Relaxed structures: Fm-3m KF(100) on R-3m KLaO2(10-14)

2 cells of KF(100) on 1 of KLaO2(10-14), with [011] along [1-210]; the film is strained by +0.5% and −0.8% in the plane and +0.3% along its normal. The learned potential PET-MAD placed the film on the substrate, for up to three pairs of terminations. DFT then relaxed up to 6 Å on each side of the interface, with the rest of the substrate held and the rest of the film rigid, and the same atoms of each slab alone.

The interface (14 F, 21 K, 7 La and 14 O atoms), relaxed in r2SCAN+rVV10:
56
Lattice="3.7033 0 0 0 7.5034 0 0 0 48" pbc="T T F"
K 0.004 4.115 6.772
La 3.703 0.26 6.932
O 1.85 6.309 6.867
O 1.851 1.926 7.117
O 0.002 0.546 9.267
La 1.849 2.17 9.473
K 1.853 5.883 9.534
O 3.702 3.742 9.713
O 1.852 2.35 11.948
K 0 0.192 12.143
La 0 3.944 12.143
O 1.852 5.538 12.338
O 0 4.178 14.583
K 1.852 2.02 14.778
La 1.852 5.772 14.778
O 0 7.366 14.974
O 1.852 6.005 17.218
La 0 0.096 17.414
K 0 3.848 17.414
O 1.852 1.69 17.609
O 0.001 0.315 19.859
K 1.853 5.658 20.013
La 1.853 1.893 20.071
O 0.001 3.498 20.264
O 1.853 2.147 22.509
La 0.002 3.799 22.631
O 1.854 5.283 22.721
K 0.003 7.448 22.688
F 0.004 3.688 25.249
K 1.855 1.792 25.287
K 1.855 5.63 25.361
F 0.004 7.473 25.375
F 1.858 1.829 27.965
K 0.007 3.69 27.954
F 1.858 5.561 27.995
K 0.007 7.453 27.985
K 1.859 1.816 30.614
F 0.007 3.692 30.614
K 1.859 5.568 30.614
F 0.007 7.444 30.614
F 1.859 1.816 33.26
K 0.007 3.692 33.26
F 1.859 5.568 33.26
K 0.007 7.444 33.26
K 1.859 1.816 35.906
F 0.007 3.692 35.906
K 1.859 5.568 35.906
F 0.007 7.444 35.906
F 1.862 1.821 38.564
K 0.017 3.7 38.552
F 1.862 5.573 38.564
K 0.017 7.451 38.552
K 1.859 1.816 41.201
F 0.007 3.691 41.178
K 1.859 5.568 41.201
F 0.007 7.442 41.178

The strained slab of Fm-3m KF(100) alone (14 F and 14 K atoms), relaxed in r2SCAN+rVV10:
28
Lattice="3.7033 0 0 0 7.5034 0 0 0 30.24" pbc="T T F"
K 1.867 1.786 7.178
F 0.015 3.662 7.196
K 1.867 5.538 7.178
F 0.015 7.414 7.196
F 1.866 1.787 9.822
K 0.015 3.662 9.83
F 1.866 5.538 9.822
K 0.015 7.414 9.83
K 1.867 1.786 12.474
F 0.015 3.662 12.474
K 1.867 5.538 12.474
F 0.015 7.414 12.474
F 1.867 1.786 15.12
K 0.015 3.662 15.12
F 1.867 5.538 15.12
K 0.015 7.414 15.12
K 1.867 1.786 17.766
F 0.015 3.662 17.766
K 1.867 5.538 17.766
F 0.015 7.414 17.766
F 1.87 1.791 20.425
K 0.024 3.669 20.413
F 1.87 5.542 20.425
K 0.024 7.421 20.413
F 0.015 3.66 23.039
F 0.015 7.412 23.039
K 1.867 1.786 23.062
K 1.867 5.537 23.062
